Relaxed surfaces of GaTi3C4 (Pm-3m)

Miller indices refer to the conventional cell with roughly a = 4.3 Å. A slab's termination, or an adsorbate's site, needn't be the most stable one. Unless it was free, the lattice is the bulk crystal's, which may come from another functional.

A (100) slab (12 C, 3 Ga and 9 Ti atoms), relaxed in r2SCAN with the first 8 atoms held:
24
Lattice="4.346 0 0 0 4.346 0 0 0 25.5651" pbc="T T F"
C 0 0 11.696
Ti 2.173 0 11.696
Ti 0 2.173 11.696
C 2.173 2.173 11.696
Ga 0 0 13.869
C 2.173 0 13.869
C 0 2.173 13.869
Ti 2.173 2.173 13.869
C 0 0 7.2
C 2.173 2.173 7.449
Ti 2.173 0 7.458
Ti 0 2.173 7.458
Ga 0 0 9.464
C 2.173 0 9.521
C 0 2.173 9.521
Ti 2.173 2.173 9.554
C 0 0 16.045
Ti 2.173 0 16.02
Ti 0 2.173 16.02
C 2.173 2.173 16.058
Ga 0 0 18.187
C 2.173 0 18.219
C 0 2.173 18.219
Ti 2.173 2.173 18.174

A (221) slab (32 C, 8 Ga and 24 Ti atoms), relaxed in r2SCAN with the first 20 atoms held:
64
Lattice="6.1462 0 0 3.0731 9.2193 0 0 0 26.2894" pbc="T T F"
C 0 0 11.696
C 3.073 0 11.696
Ti 1.537 4.61 11.696
Ti 4.61 4.61 11.696
Ti 3.073 2.049 12.42
Ga 6.146 2.049 12.42
C 4.61 6.658 12.42
C 7.683 6.658 12.42
C 3.073 4.097 13.145
C 6.146 4.097 13.145
Ti 4.61 8.707 13.145
Ti 7.683 8.707 13.145
C 1.537 1.537 13.869
C 4.61 1.537 13.869
Ti 3.073 6.146 13.869
Ga 6.146 6.146 13.869
Ti 1.537 3.585 14.593
Ti 4.61 3.585 14.593
C 3.073 8.195 14.593
C 6.146 8.195 14.593
C 6.821 3.522 7.525
Ti 1.537 1.581 7.591
C 3.102 6.247 7.6
C 6.072 4.521 7.769
Ga 6.034 8.444 8.126
Ti 3.13 8.113 8.213
C 3.007 1.198 8.744
C 6.238 1.011 8.79
Ti 4.547 5.701 8.832
Ti 7.78 5.701 8.79
C 7.587 7.722 9.329
C 4.603 7.658 9.516
Ga 3.064 2.987 9.71
Ti 6.159 3.019 9.693
C 3.068 5.014 10.107
Ti 4.608 0.51 10.215
Ti 1.502 0.48 10.345
C 6.146 5.114 10.288
C 4.628 2.556 10.923
C 1.499 2.57 10.978
Ti 6.158 7.158 10.986
Ga 3.092 7.212 11.08
Ga 3.088 0.966 15.217
Ti 6.178 1.023 15.25
C 7.654 5.616 15.342
C 4.611 5.634 15.375
Ti 7.686 7.685 15.945
C 6.119 3.053 16.025
Ti 4.628 7.675 16.054
C 3.068 3.169 16.335
Ga 3.071 5.221 16.632
Ti 6.129 5.199 16.614
C 1.477 0.48 16.932
C 4.625 0.546 16.901
Ti 4.655 2.496 17.354
Ti 1.444 2.607 17.44
C 6.231 7.155 17.463
C 3.029 7.035 17.576
Ti 6.242 9.059 18.096
C 1.41 0.82 18.362
Ga 8.984 8.916 18.547
C 5.939 3.718 18.57
Ti 7.71 6.545 18.687
C 6.802 4.631 18.788
